Relaxed structures: Fm-3m PbS(100) on Pnnm CaCl2(010)

3 cells of PbS(100) on 2 of CaCl2(010), with [011] along [001]; the film is strained by −1.5% and −1.6% in the plane and +0.7% along its normal. The learned potential PET-MAD placed the film on the substrate, for up to three pairs of terminations. DFT then relaxed up to 6 Å on each side of the interface, with the rest of the substrate held and the rest of the film rigid, and the same atoms of each slab alone.

The interface (12 Ca, 24 Cl, 24 Pb and 24 S atoms), relaxed in r2SCAN+rVV10:
84
Lattice="4.1424 0 0 0 12.407 0 0 0 56" pbc="T T F"
Cl 0.005 4.192 7.244
Cl 0.005 10.395 7.244
Ca 2.074 3.147 8.529
Ca 2.074 9.351 8.529
Cl 0.004 1.544 9.485
Cl 0.004 7.747 9.485
Cl 2.073 4.706 10.732
Cl 2.073 10.91 10.732
Ca 0 0 11.723
Ca 0 6.204 11.723
Cl 2.071 1.423 12.796
Cl 2.071 7.627 12.796
Cl 0 4.525 13.871
Cl 0 10.728 13.871
Ca 2.071 3.102 14.951
Ca 2.071 9.305 14.951
Cl 0 1.679 16.032
Cl 0 7.882 16.032
Cl 2.071 4.78 17.106
Cl 2.071 10.984 17.106
Ca 0 0 18.187
Ca 0 6.204 18.187
Cl 2.071 1.423 19.267
Cl 2.071 7.627 19.267
Cl 0 4.525 20.342
Cl 0 10.728 20.342
Ca 2.072 9.277 21.376
Ca 2.072 3.133 21.475
Cl 0.001 7.702 22.236
Cl 0.001 1.692 22.442
Cl 2.073 11.096 23.369
Cl 2.074 4.816 23.95
Ca 0.002 12.332 24.589
Ca 0.003 6.519 24.673
Cl 2.074 8.22 25.016
Cl 2.074 1.522 25.327
S 0.005 11.02 27.255
S 0.005 6.777 27.704
Pb 2.075 8.928 27.738
Pb 2.075 4.588 27.819
Pb 2.075 0.555 27.984
S 0.005 2.639 28.052
S 2.077 4.775 30.645
Pb 0.005 6.824 30.658
Pb 0.005 2.684 30.812
S 2.077 8.909 30.803
S 2.077 0.591 30.935
Pb 0.005 10.94 30.895
Pb 2.077 0.611 33.796
S 0.006 2.679 33.796
Pb 2.077 4.747 33.796
S 0.006 6.814 33.796
Pb 2.077 8.882 33.796
S 0.006 10.95 33.796
S 2.077 0.611 36.788
Pb 0.006 2.679 36.788
S 2.077 4.747 36.788
Pb 0.006 6.814 36.788
S 2.077 8.882 36.788
Pb 0.006 10.95 36.788
Pb 2.077 0.611 39.78
S 0.006 2.679 39.78
Pb 2.077 4.747 39.78
S 0.006 6.814 39.78
Pb 2.077 8.882 39.78
S 0.006 10.95 39.78
S 2.077 0.611 42.772
Pb 0.006 2.679 42.772
S 2.077 4.747 42.772
Pb 0.006 6.814 42.772
S 2.077 8.882 42.772
Pb 0.006 10.95 42.772
Pb 2.081 0.611 45.88
S 0.012 2.678 45.936
Pb 2.081 4.747 45.88
S 0.012 6.814 45.936
Pb 2.081 8.882 45.88
S 0.012 10.949 45.936
S 2.079 0.613 48.668
Pb 0.007 2.675 48.736
S 2.079 4.749 48.668
Pb 0.007 6.811 48.736
S 2.079 8.885 48.668
Pb 0.007 10.946 48.736

The strained slab of Fm-3m PbS(100) alone (24 Pb and 24 S atoms), relaxed in r2SCAN+rVV10:
48
Lattice="4.1424 0 0 0 12.407 0 0 0 34.56" pbc="T T F"
Pb 2.079 0.604 6.828
Pb 2.079 4.74 6.828
Pb 2.079 8.875 6.828
S 0.009 2.679 6.896
S 0.009 6.814 6.896
S 0.009 10.95 6.896
S 2.081 0.609 9.626
S 2.081 4.745 9.626
S 2.081 8.88 9.626
Pb 0.007 2.677 9.683
Pb 0.007 6.813 9.683
Pb 0.007 10.949 9.683
Pb 2.076 0.609 12.793
S 0.005 2.677 12.793
Pb 2.076 4.745 12.793
S 0.005 6.813 12.793
Pb 2.076 8.881 12.793
S 0.005 10.948 12.793
S 2.076 0.609 15.785
Pb 0.005 2.677 15.785
S 2.076 4.745 15.785
Pb 0.005 6.813 15.785
S 2.076 8.881 15.785
Pb 0.005 10.948 15.785
Pb 2.076 0.609 18.776
S 0.005 2.677 18.776
Pb 2.076 4.745 18.776
S 0.005 6.813 18.776
Pb 2.076 8.881 18.776
S 0.005 10.948 18.776
S 2.076 0.609 21.768
Pb 0.005 2.677 21.768
S 2.076 4.745 21.768
Pb 0.005 6.813 21.768
S 2.076 8.881 21.768
Pb 0.005 10.948 21.768
Pb 2.079 0.609 24.877
S 0.011 2.676 24.933
Pb 2.079 4.745 24.877
S 0.011 6.812 24.933
Pb 2.079 8.881 24.877
S 0.011 10.948 24.933
S 2.078 0.611 27.665
Pb 0.006 2.673 27.732
S 2.078 4.747 27.665
Pb 0.006 6.809 27.732
S 2.078 8.883 27.665
Pb 0.006 10.944 27.732
